Relaxed structures from a DFT study of S substituting for Ru at the Σ5 (310)[001] symmetric tilt grain boundary in CsCl-type RuAl

They can include metastable forms and reference structures, such as a clean host or a free molecule. Learned potentials proposed many of the starting structures, and made any amorphous part.

A periodic cell (Al78Ru77S), relaxed in r2SCAN with the first 24 atoms held:
156
Lattice="8.9491 0 0 0 9.4332 0 0 0 25.0331" pbc="T T T"
Ru 1.492 8.683 0.612
Ru 4.475 8.683 0.612
Ru 7.458 8.683 0.612
Al 0 4.099 0.861
Al 2.983 4.099 0.861
Al 5.966 4.099 0.861
Ru 1.492 5.923 1.692
Ru 4.475 5.923 1.692
Ru 7.458 5.923 1.692
Al 0 0.98 1.961
Al 2.983 0.98 1.961
Al 5.966 0.98 1.961
Al 0 8.631 23.527
Al 2.983 8.631 23.527
Al 5.966 8.631 23.527
Ru 1.492 3.82 23.87
Ru 4.475 3.82 23.87
Ru 7.458 3.82 23.87
Al 0 1.786 24.472
Al 2.983 1.786 24.472
Al 5.966 1.786 24.472
Ru 0 6.539 24.729
Ru 2.983 6.539 24.729
Ru 5.966 6.539 24.729
Ru 1.492 2.968 2.543
Ru 4.475 2.968 2.54
Ru 7.458 2.968 2.543
Al 0 7.758 2.627
Al 2.986 7.757 2.631
Al 5.964 7.757 2.631
Al 0 4.83 3.615
Al 2.983 4.832 3.615
Al 5.967 4.832 3.615
Ru 1.492 0.116 3.684
Ru 4.475 0.12 3.687
Ru 7.457 0.117 3.684
Al 0.001 2.053 4.531
Al 2.987 2.057 4.531
Al 5.964 2.057 4.531
Ru 1.492 6.743 4.484
Ru 4.475 6.741 4.49
Ru 7.458 6.743 4.484
Ru 1.492 3.906 5.477
Ru 4.475 3.914 5.477
Ru 7.459 3.906 5.477
Al 0 8.589 5.545
Al 2.985 8.585 5.547
Al 5.965 8.586 5.547
Ru 1.499 1.083 6.414
Ru 4.476 1.089 6.431
Ru 7.453 1.083 6.415
Al 0.001 5.832 6.36
Al 2.97 5.828 6.373
Al 5.981 5.827 6.373
Al 0.002 2.948 7.367
Al 2.999 2.964 7.367
Al 5.954 2.964 7.367
Ru 1.489 7.67 7.405
Ru 4.476 7.665 7.402
Ru 7.462 7.67 7.405
Ru 4.477 4.898 8.233
Al 0.002 0.164 8.278
Al 3 0.156 8.296
Al 5.953 0.156 8.297
Ru 1.46 4.881 8.252
Ru 7.493 4.881 8.251
Ru 1.52 2.054 9.267
Ru 7.434 2.054 9.266
Al 0.002 6.678 9.324
Al 2.974 6.692 9.289
Al 5.979 6.692 9.289
Ru 4.477 2.084 9.403
Al 2.955 4.037 9.98
Al 5.998 4.037 9.979
Al 0.003 3.93 10.167
Ru 1.48 8.585 10.175
Ru 4.477 8.553 10.185
Ru 7.474 8.585 10.175
Al 0.003 1.017 10.928
Al 2.96 0.878 11.007
Al 5.995 0.878 11.007
Ru 1.517 5.733 11.321
Ru 4.476 5.65 11.324
Ru 7.436 5.732 11.322
Al 2.979 7.746 11.964
Al 5.974 7.746 11.964
Al 0.003 7.787 11.975
Ru 3.229 2.982 12.138
Ru 5.723 2.982 12.137
S 0.003 2.33 12.818
Ru 1.516 0.489 13.12
Ru 7.438 0.492 13.121
Ru 4.478 0.665 13.127
Al 0.003 5.319 13.301
Al 2.995 5.299 13.359
Al 5.957 5.299 13.359
Ru 7.455 3.429 14.15
Ru 1.498 3.428 14.152
Ru 4.477 3.442 14.317
Al 3.01 8.347 14.518
Al 5.945 8.347 14.518
Al 0.002 8.354 14.518
Ru 1.492 6.378 15.069
Ru 4.477 6.381 15.091
Ru 7.462 6.378 15.068
Al 2.971 1.593 15.152
Al 5.983 1.594 15.153
Al 0.002 1.61 15.288
Al 0.002 4.528 16.106
Al 2.971 4.557 16.157
Al 5.982 4.558 16.157
Ru 1.499 9.251 16.225
Ru 4.477 9.269 16.233
Ru 7.455 9.251 16.226
Ru 4.476 2.647 17.024
Ru 1.507 2.659 17.028
Ru 7.447 2.66 17.027
Al 0.002 7.331 17.073
Al 2.98 7.331 17.08
Al 5.972 7.331 17.08
Ru 1.485 5.497 18.01
Ru 4.476 5.503 18.019
Ru 7.467 5.497 18.01
Al 0.001 0.829 18.08
Al 2.981 0.825 18.086
Al 5.971 0.826 18.086
Al 0.001 3.591 18.899
Al 2.986 3.594 18.907
Al 5.966 3.595 18.907
Ru 1.489 8.344 18.966
Ru 4.476 8.341 18.961
Ru 7.461 8.344 18.966
Ru 1.49 1.771 19.935
Ru 4.476 1.772 19.939
Ru 7.46 1.771 19.936
Al 0.001 6.502 19.917
Al 2.98 6.502 19.914
Al 5.971 6.502 19.914
Ru 1.492 4.582 20.769
Ru 4.475 4.58 20.77
Ru 7.458 4.583 20.769
Al 0.001 9.289 20.827
Al 2.983 9.289 20.824
Al 5.967 9.288 20.825
Al 0 2.809 21.819
Al 2.981 2.808 21.819
Al 5.969 2.808 21.819
Ru 1.492 7.429 21.88
Ru 4.475 7.43 21.877
Ru 7.458 7.428 21.88
Al 0.001 5.472 22.536
Al 2.983 5.473 22.535
Al 5.967 5.473 22.535
Ru 1.492 0.945 22.703
Ru 4.475 0.944 22.704
Ru 7.457 0.944 22.703

A periodic cell (Al78Ru77S), relaxed in r2SCAN with the first 24 atoms held:
156
Lattice="8.9491 0 0 0 9.4332 0 0 0 25.0331" pbc="T T T"
Ru 1.492 8.683 0.612
Ru 4.475 8.683 0.612
Ru 7.458 8.683 0.612
Al 0 4.099 0.861
Al 2.983 4.099 0.861
Al 5.966 4.099 0.861
Ru 1.492 5.923 1.692
Ru 4.475 5.923 1.692
Ru 7.458 5.923 1.692
Al 0 0.98 1.961
Al 2.983 0.98 1.961
Al 5.966 0.98 1.961
Al 0 8.631 23.527
Al 2.983 8.631 23.527
Al 5.966 8.631 23.527
Ru 1.492 3.82 23.87
Ru 4.475 3.82 23.87
Ru 7.458 3.82 23.87
Al 0 1.786 24.472
Al 2.983 1.786 24.472
Al 5.966 1.786 24.472
Ru 0 6.539 24.729
Ru 2.983 6.539 24.729
Ru 5.966 6.539 24.729
Ru 1.492 2.961 2.54
Ru 4.474 2.96 2.536
Ru 7.458 2.96 2.536
Al 0.001 7.756 2.624
Al 2.983 7.756 2.624
Al 5.966 7.756 2.622
Al 0 4.812 3.616
Al 2.984 4.812 3.616
Al 5.966 4.812 3.614
Ru 1.492 0.108 3.682
Ru 4.475 0.107 3.68
Ru 7.457 0.107 3.68
Al 0 2.037 4.532
Al 2.984 2.037 4.532
Al 5.967 2.036 4.532
Ru 1.491 6.724 4.473
Ru 4.475 6.727 4.471
Ru 7.458 6.727 4.472
Ru 1.492 3.881 5.479
Ru 4.478 3.879 5.478
Ru 7.456 3.88 5.478
Al 0 8.567 5.536
Al 2.984 8.567 5.535
Al 5.966 8.568 5.538
Al 2.992 5.809 6.347
Al 5.967 5.817 6.344
Al 8.942 5.809 6.347
Ru 1.493 1.056 6.428
Ru 4.473 1.054 6.425
Ru 7.461 1.055 6.425
Al 2.988 2.905 7.38
Al 5.967 2.894 7.386
Al 8.948 2.905 7.38
Ru 1.493 7.637 7.381
Ru 4.476 7.646 7.392
Ru 7.458 7.646 7.392
Ru 4.489 4.845 8.208
Ru 7.447 4.845 8.207
Ru 1.494 4.858 8.204
Al 0.002 0.132 8.296
Al 2.985 0.132 8.296
Al 5.968 0.137 8.297
Al 3.007 6.629 9.274
Al 5.967 6.638 9.275
Al 8.929 6.629 9.273
Ru 1.494 2.012 9.358
Ru 4.463 2.014 9.359
Ru 7.474 2.014 9.358
Al 0.003 4.01 9.952
Al 2.984 4.01 9.952
Al 5.968 3.96 10.007
Ru 1.494 8.458 10.154
Ru 4.481 8.504 10.171
Ru 7.456 8.504 10.17
Al 0.011 0.779 11.012
Al 2.977 0.779 11.013
Al 5.969 0.833 10.994
Ru 1.493 5.657 11.327
Ru 4.503 5.652 11.302
Ru 7.433 5.652 11.302
Al 3.024 7.638 11.957
Al 8.911 7.639 11.958
Al 5.968 7.705 11.976
Ru 3.199 2.949 12.088
Ru 8.734 2.949 12.087
Ru 5.968 2.898 12.226
S 1.492 1.685 12.909
Ru 4.523 0.587 13.129
Ru 7.415 0.584 13.128
Al 3.023 5.282 13.343
Al 8.913 5.283 13.343
Al 5.968 5.326 13.371
Ru 1.492 3.501 14.23
Ru 4.504 3.457 14.254
Ru 7.432 3.457 14.254
Al 2.991 8.447 14.478
Al 5.968 8.376 14.517
Al 8.946 8.446 14.479
Ru 1.494 6.488 14.964
Ru 4.473 6.424 15.082
Ru 7.463 6.424 15.082
Al 5.969 1.618 15.181
Al 3.032 1.671 15.252
Al 8.903 1.67 15.253
Al 0.014 4.601 16.137
Al 2.972 4.6 16.137
Al 5.967 4.605 16.148
Ru 4.471 9.284 16.227
Ru 7.466 9.284 16.228
Ru 1.494 9.308 16.254
Ru 1.493 2.673 17.021
Ru 4.497 2.7 17.045
Ru 7.438 2.7 17.045
Al 0.005 7.354 17.048
Al 2.981 7.354 17.048
Al 5.967 7.363 17.08
Ru 1.493 5.533 18.006
Ru 4.469 5.53 18.014
Ru 7.465 5.53 18.015
Al 5.967 0.846 18.084
Al 3.008 0.867 18.097
Al 8.927 0.867 18.097
Al 0.003 3.617 18.904
Al 2.981 3.617 18.904
Al 5.967 3.632 18.924
Ru 1.492 8.364 18.957
Ru 4.472 8.364 18.964
Ru 7.461 8.363 18.963
Ru 1.492 1.79 19.94
Ru 4.481 1.793 19.948
Ru 7.452 1.793 19.947
Al 0.001 6.522 19.913
Al 2.983 6.523 19.914
Al 5.966 6.519 19.914
Ru 1.492 4.598 20.768
Ru 4.472 4.598 20.774
Ru 7.461 4.597 20.774
Al 0 9.304 20.825
Al 2.983 9.305 20.824
Al 5.966 9.299 20.825
Al 0.003 2.818 21.822
Al 2.981 2.818 21.822
Al 5.966 2.824 21.83
Ru 1.492 7.442 21.87
Ru 4.475 7.439 21.876
Ru 7.458 7.439 21.875
Al 0.003 5.483 22.537
Al 2.981 5.483 22.537
Al 5.966 5.483 22.537
Ru 1.492 0.948 22.704
Ru 4.475 0.949 22.705
Ru 7.457 0.949 22.705

A periodic cell (Al78Ru77S), relaxed in r2SCAN with the first 24 atoms held:
156
Lattice="8.9491 0 0 0 9.4332 0 0 0 25.0331" pbc="T T T"
Ru 1.492 8.683 0.612
Ru 4.475 8.683 0.612
Ru 7.458 8.683 0.612
Al 0 4.099 0.861
Al 2.983 4.099 0.861
Al 5.966 4.099 0.861
Ru 1.492 5.923 1.692
Ru 4.475 5.923 1.692
Ru 7.458 5.923 1.692
Al 0 0.98 1.961
Al 2.983 0.98 1.961
Al 5.966 0.98 1.961
Al 0 8.631 23.527
Al 2.983 8.631 23.527
Al 5.966 8.631 23.527
Ru 1.492 3.82 23.87
Ru 4.475 3.82 23.87
Ru 7.458 3.82 23.87
Al 0 1.786 24.472
Al 2.983 1.786 24.472
Al 5.966 1.786 24.472
Ru 0 6.539 24.729
Ru 2.983 6.539 24.729
Ru 5.966 6.539 24.729
Ru 1.492 2.963 2.539
Ru 4.475 2.963 2.539
Ru 7.458 2.963 2.54
Al 0.001 7.76 2.623
Al 2.983 7.76 2.623
Al 5.966 7.759 2.622
Al 0 4.819 3.615
Al 2.985 4.819 3.615
Al 5.966 4.82 3.613
Ru 1.492 0.115 3.688
Ru 4.475 0.114 3.684
Ru 7.457 0.114 3.684
Al 0 2.046 4.534
Al 2.985 2.046 4.535
Al 5.967 2.042 4.537
Ru 1.492 6.736 4.472
Ru 4.475 6.738 4.471
Ru 7.458 6.738 4.471
Ru 1.493 3.894 5.477
Ru 4.48 3.891 5.478
Ru 7.455 3.891 5.478
Al 0 8.578 5.542
Al 2.985 8.578 5.543
Al 5.967 8.579 5.543
Al 2.997 5.828 6.34
Al 5.968 5.833 6.339
Al 8.938 5.828 6.34
Ru 1.493 1.071 6.437
Ru 4.474 1.065 6.434
Ru 7.462 1.065 6.434
Al 2.997 2.923 7.371
Al 5.968 2.911 7.388
Al 8.94 2.923 7.371
Ru 1.493 7.654 7.391
Ru 4.479 7.661 7.403
Ru 7.456 7.661 7.402
Ru 1.494 4.878 8.18
Ru 4.498 4.871 8.207
Ru 7.44 4.871 8.207
Al 0.009 0.141 8.311
Al 2.978 0.141 8.311
Al 5.968 0.148 8.309
Al 2.993 6.663 9.274
Al 5.968 6.659 9.299
Al 8.943 6.663 9.274
Ru 1.495 2.042 9.359
Ru 4.464 2.029 9.364
Ru 7.473 2.028 9.363
Al 0.006 4.035 9.909
Al 2.982 4.036 9.908
Al 5.969 3.978 10.021
Ru 1.494 8.506 10.179
Ru 4.473 8.527 10.184
Ru 7.465 8.527 10.183
Al 5.969 0.842 11.014
Al 0.026 0.831 11.056
Al 2.962 0.831 11.056
Ru 1.493 5.603 11.314
Ru 4.475 5.664 11.321
Ru 7.463 5.664 11.321
Al 2.991 7.635 11.969
Al 8.945 7.636 11.97
Al 5.97 7.704 11.96
Ru 3.292 3.053 12.053
Ru 8.644 3.053 12.055
Ru 5.967 2.908 12.261
S 1.494 2.251 13.069
Ru 1.495 9.41 13.114
Ru 4.502 0.69 13.152
Ru 7.434 0.682 13.151
Al 0.033 5.22 13.392
Al 2.957 5.221 13.391
Al 5.968 5.335 13.36
Ru 4.532 3.464 14.3
Ru 7.403 3.466 14.299
Al 3.133 8.339 14.533
Al 8.804 8.339 14.533
Al 5.968 8.364 14.515
Ru 1.494 6.475 15.006
Ru 4.484 6.361 15.101
Ru 7.453 6.361 15.1
Al 0 1.618 15.164
Al 2.983 1.617 15.163
Al 5.969 1.592 15.188
Al 0.036 4.578 16.141
Al 2.949 4.578 16.14
Al 5.968 4.569 16.202
Ru 1.493 9.28 16.187
Ru 4.493 9.274 16.259
Ru 7.443 9.272 16.26
Ru 1.493 2.658 17.002
Ru 4.457 2.667 17.017
Ru 7.477 2.666 17.019
Al 0.007 7.349 17.081
Al 2.978 7.349 17.08
Al 5.967 7.332 17.087
Ru 1.493 5.508 17.995
Ru 4.468 5.512 18.029
Ru 7.466 5.512 18.03
Al 0.011 0.829 18.076
Al 2.974 0.829 18.075
Al 5.968 0.855 18.101
Al 0.005 3.605 18.899
Al 2.98 3.605 18.899
Al 5.966 3.594 18.898
Ru 1.492 8.351 18.966
Ru 4.474 8.353 18.966
Ru 7.459 8.353 18.967
Ru 1.492 1.779 19.935
Ru 4.469 1.78 19.94
Ru 7.465 1.78 19.941
Al 0.006 6.511 19.917
Al 2.978 6.511 19.917
Al 5.966 6.514 19.921
Ru 1.492 4.588 20.769
Ru 4.475 4.586 20.768
Ru 7.457 4.586 20.768
Al 0.003 9.293 20.826
Al 2.981 9.293 20.826
Al 5.966 9.295 20.826
Al 0.003 2.814 21.82
Al 2.982 2.813 21.82
Al 5.966 2.812 21.82
Ru 1.491 7.431 21.878
Ru 4.474 7.432 21.881
Ru 7.457 7.431 21.881
Al 0 5.474 22.536
Al 2.983 5.475 22.536
Al 5.966 5.474 22.536
Ru 1.492 0.946 22.698
Ru 4.475 0.946 22.704
Ru 7.457 0.946 22.703

A slab (Al78Ru77S, net moment 4.5 μB), relaxed in r2SCAN with the first 24 atoms held:
156
Lattice="8.9491 0 0 0 9.4332 0 0 0 37.64" pbc="T T F"
Al 0.002 8.624 17.707
Al 2.985 8.624 17.707
Al 5.968 8.624 17.707
Ru 1.493 3.805 18.046
Ru 4.476 3.805 18.046
Ru 7.459 3.805 18.046
Al 0.002 1.776 18.647
Al 2.985 1.776 18.647
Al 5.968 1.776 18.647
Ru 0.002 6.536 18.913
Ru 2.985 6.536 18.913
Ru 5.968 6.536 18.913
Ru 1.493 8.679 19.827
Ru 4.476 8.679 19.827
Ru 7.459 8.679 19.827
Al 0.002 4.094 20.071
Al 2.985 4.094 20.071
Al 5.968 4.094 20.071
Ru 1.493 5.921 20.908
Ru 4.476 5.921 20.908
Ru 7.459 5.921 20.908
Al 0.002 0.979 21.171
Al 2.985 0.979 21.171
Al 5.968 0.979 21.171
Ru 3.137 2.688 6.462
Ru 5.819 2.688 6.462
S 0.001 2.445 6.662
Ru 1.519 0.896 7.517
Ru 4.479 0.908 7.525
Ru 7.438 0.894 7.519
Al 2.973 5.402 7.628
Al 5.98 5.401 7.629
Al 0.003 5.515 7.689
Ru 1.445 3.576 8.276
Ru 7.51 3.575 8.276
Ru 4.477 3.562 8.368
Al 0.003 8.403 8.443
Al 2.989 8.38 8.441
Al 5.965 8.379 8.442
Ru 1.506 6.495 9.288
Ru 4.477 6.471 9.253
Ru 7.449 6.494 9.287
Al 2.954 1.728 9.422
Al 6 1.728 9.422
Al 0.003 1.699 9.461
Al 0.003 4.619 10.314
Al 2.967 4.619 10.321
Al 5.987 4.619 10.321
Ru 1.501 9.282 10.326
Ru 4.478 9.294 10.315
Ru 7.454 9.281 10.326
Ru 1.491 2.733 11.219
Ru 4.477 2.731 11.2
Ru 7.463 2.733 11.219
Al 0.003 7.413 11.236
Al 2.996 7.412 11.234
Al 5.958 7.412 11.234
Al 0.002 0.839 12.197
Al 2.989 0.844 12.196
Al 5.966 0.845 12.196
Ru 1.492 5.554 12.198
Ru 4.477 5.552 12.192
Ru 7.462 5.553 12.198
Al 0.002 3.641 13.097
Al 2.99 3.64 13.091
Al 5.963 3.64 13.091
Ru 1.496 8.38 13.127
Ru 4.477 8.383 13.128
Ru 7.457 8.38 13.128
Ru 1.495 1.787 14.079
Ru 4.476 1.788 14.082
Ru 7.457 1.788 14.08
Al 0.002 6.533 14.093
Al 2.988 6.529 14.09
Al 5.965 6.529 14.091
Ru 1.494 4.6 14.954
Ru 4.476 4.599 14.955
Ru 7.458 4.6 14.954
Al 0.002 9.312 14.995
Al 2.985 9.312 14.998
Al 5.968 9.312 14.998
Al 0.002 2.806 15.98
Al 2.985 2.807 15.983
Al 5.968 2.808 15.984
Ru 1.492 7.44 16.046
Ru 4.476 7.439 16.049
Ru 7.46 7.44 16.046
Al 0.002 5.478 16.719
Al 2.984 5.479 16.72
Al 5.968 5.479 16.72
Ru 1.493 0.943 16.872
Ru 4.476 0.942 16.874
Ru 7.46 0.943 16.872
Ru 1.493 2.96 21.758
Ru 4.476 2.959 21.757
Ru 7.46 2.96 21.758
Al 0.002 7.744 21.86
Al 2.985 7.744 21.86
Al 5.967 7.744 21.86
Al 0.002 4.818 22.831
Al 2.985 4.818 22.831
Al 5.968 4.818 22.831
Ru 1.493 0.104 22.896
Ru 4.476 0.104 22.896
Ru 7.459 0.104 22.896
Ru 1.493 6.716 23.721
Ru 4.476 6.716 23.721
Ru 7.459 6.716 23.721
Al 0.002 2.025 23.753
Al 2.985 2.025 23.753
Al 5.968 2.025 23.753
Ru 1.494 3.871 24.693
Ru 4.477 3.871 24.693
Ru 7.46 3.871 24.693
Al 0.002 8.561 24.753
Al 2.985 8.561 24.754
Al 5.968 8.561 24.754
Al 0.003 5.782 25.607
Al 2.986 5.782 25.607
Al 5.969 5.782 25.607
Ru 1.494 1.042 25.653
Ru 4.477 1.042 25.653
Ru 7.46 1.042 25.653
Al 0.003 2.914 26.589
Al 2.986 2.914 26.589
Al 5.969 2.914 26.589
Ru 1.494 7.639 26.611
Ru 4.477 7.639 26.612
Ru 7.46 7.639 26.612
Al 0.004 0.091 27.541
Al 2.987 0.091 27.541
Al 5.97 0.091 27.541
Ru 1.495 4.809 27.464
Ru 4.478 4.809 27.464
Ru 7.461 4.809 27.464
Ru 1.496 2.013 28.548
Ru 4.479 2.013 28.548
Ru 7.462 2.013 28.548
Al 0.003 6.653 28.464
Al 2.986 6.653 28.464
Al 5.969 6.653 28.464
Al 0.004 3.894 29.334
Al 2.986 3.894 29.334
Al 5.97 3.894 29.334
Ru 1.495 8.554 29.495
Ru 4.479 8.554 29.496
Ru 7.462 8.554 29.495
Al 0.003 0.944 30.169
Al 2.986 0.944 30.169
Al 5.969 0.944 30.169
Ru 1.496 5.667 30.341
Ru 4.479 5.667 30.341
Ru 7.462 5.667 30.341
Al 0.003 7.44 31.14
Al 2.986 7.44 31.14
Al 5.969 7.44 31.14

A slab (Al78Ru77S, net moment 3.9 μB), relaxed in r2SCAN with the first 24 atoms held:
156
Lattice="8.9491 0 0 0 9.4332 0 0 0 37.64" pbc="T T F"
Al 0.002 8.624 17.707
Al 2.985 8.624 17.707
Al 5.968 8.624 17.707
Ru 1.493 3.805 18.046
Ru 4.476 3.805 18.046
Ru 7.459 3.805 18.046
Al 0.002 1.776 18.647
Al 2.985 1.776 18.647
Al 5.968 1.776 18.647
Ru 0.002 6.536 18.913
Ru 2.985 6.536 18.913
Ru 5.968 6.536 18.913
Ru 1.493 8.679 19.827
Ru 4.476 8.679 19.827
Ru 7.459 8.679 19.827
Al 0.002 4.094 20.071
Al 2.985 4.094 20.071
Al 5.968 4.094 20.071
Ru 1.493 5.921 20.908
Ru 4.476 5.921 20.908
Ru 7.459 5.921 20.908
Al 0.002 0.979 21.171
Al 2.985 0.979 21.171
Al 5.968 0.979 21.171
S 0.869 2.558 6.185
Ru 3.173 2.696 6.426
Ru 5.886 2.695 6.527
Ru 1.553 0.865 7.514
Ru 4.451 0.922 7.533
Ru 7.457 0.951 7.49
Al 2.991 5.395 7.636
Al 5.977 5.394 7.615
Al 8.896 5.443 7.685
Ru 1.434 3.553 8.21
Ru 4.468 3.554 8.389
Ru 7.422 3.561 8.393
Al 0.021 8.407 8.439
Al 2.998 8.359 8.45
Al 5.992 8.428 8.441
Ru 1.495 6.474 9.265
Ru 4.485 6.476 9.251
Ru 7.447 6.517 9.268
Al 0.01 1.716 9.424
Al 2.945 1.721 9.438
Al 5.977 1.704 9.439
Al 0.001 4.62 10.316
Al 2.971 4.627 10.325
Al 5.993 4.622 10.324
Ru 1.5 9.276 10.323
Ru 4.478 9.284 10.319
Ru 7.468 9.292 10.326
Ru 1.489 2.74 11.207
Ru 4.474 2.733 11.209
Ru 7.463 2.725 11.234
Al 0.005 7.407 11.227
Al 2.986 7.403 11.228
Al 5.965 7.412 11.228
Al 0.012 0.844 12.196
Al 2.98 0.845 12.196
Al 5.965 0.844 12.197
Ru 1.492 5.553 12.198
Ru 4.479 5.553 12.193
Ru 7.463 5.553 12.198
Al 0.004 3.639 13.098
Al 2.986 3.64 13.093
Al 5.964 3.639 13.095
Ru 1.495 8.376 13.128
Ru 4.476 8.383 13.123
Ru 7.46 8.384 13.118
Ru 1.495 1.788 14.082
Ru 4.475 1.786 14.083
Ru 7.459 1.785 14.083
Al 0.001 6.534 14.093
Al 2.988 6.53 14.091
Al 5.967 6.532 14.089
Ru 1.494 4.601 14.954
Ru 4.476 4.6 14.954
Ru 7.459 4.601 14.954
Al 0.004 9.31 14.995
Al 2.984 9.309 14.996
Al 5.969 9.309 14.995
Al 0.002 2.808 15.982
Al 2.985 2.809 15.983
Al 5.968 2.808 15.983
Ru 4.476 7.439 16.049
Ru 7.46 7.44 16.045
Ru 1.493 7.439 16.05
Al 0.001 5.479 16.72
Al 2.985 5.479 16.721
Al 5.968 5.479 16.72
Ru 1.493 0.943 16.872
Ru 4.476 0.942 16.873
Ru 7.46 0.942 16.873
Ru 1.493 2.96 21.758
Ru 4.476 2.959 21.758
Ru 7.46 2.96 21.758
Al 0.001 7.744 21.86
Al 2.985 7.744 21.86
Al 5.967 7.744 21.86
Al 0.002 4.818 22.832
Al 2.985 4.818 22.831
Al 5.968 4.818 22.831
Ru 1.493 0.104 22.896
Ru 4.476 0.104 22.896
Ru 7.459 0.104 22.896
Ru 1.493 6.716 23.721
Ru 4.476 6.716 23.721
Ru 7.459 6.716 23.721
Al 0.002 2.025 23.754
Al 2.985 2.025 23.753
Al 5.968 2.025 23.753
Ru 1.494 3.871 24.693
Ru 4.477 3.871 24.693
Ru 7.46 3.871 24.693
Al 0.002 8.561 24.753
Al 2.985 8.561 24.754
Al 5.968 8.561 24.754
Al 0.003 5.782 25.607
Al 2.986 5.782 25.607
Al 5.969 5.782 25.607
Ru 1.494 1.042 25.653
Ru 4.477 1.042 25.653
Ru 7.46 1.042 25.653
Al 0.003 2.914 26.589
Al 2.986 2.914 26.589
Al 5.969 2.914 26.589
Ru 1.494 7.639 26.612
Ru 4.477 7.639 26.611
Ru 7.46 7.639 26.611
Al 0.004 0.091 27.541
Al 2.987 0.091 27.541
Al 5.97 0.091 27.541
Ru 1.495 4.809 27.464
Ru 4.478 4.809 27.464
Ru 7.461 4.809 27.464
Ru 1.496 2.013 28.548
Ru 4.479 2.013 28.548
Ru 7.462 2.013 28.548
Al 0.003 6.653 28.464
Al 2.986 6.653 28.464
Al 5.969 6.653 28.464
Al 0.004 3.894 29.334
Al 2.986 3.894 29.334
Al 5.97 3.894 29.334
Ru 1.495 8.554 29.495
Ru 4.478 8.554 29.495
Ru 7.462 8.554 29.495
Al 0.003 0.944 30.169
Al 2.986 0.944 30.169
Al 5.969 0.944 30.169
Ru 1.496 5.667 30.341
Ru 4.479 5.667 30.341
Ru 7.462 5.667 30.341
Al 0.003 7.44 31.14
Al 2.986 7.441 31.14
Al 5.969 7.441 31.14
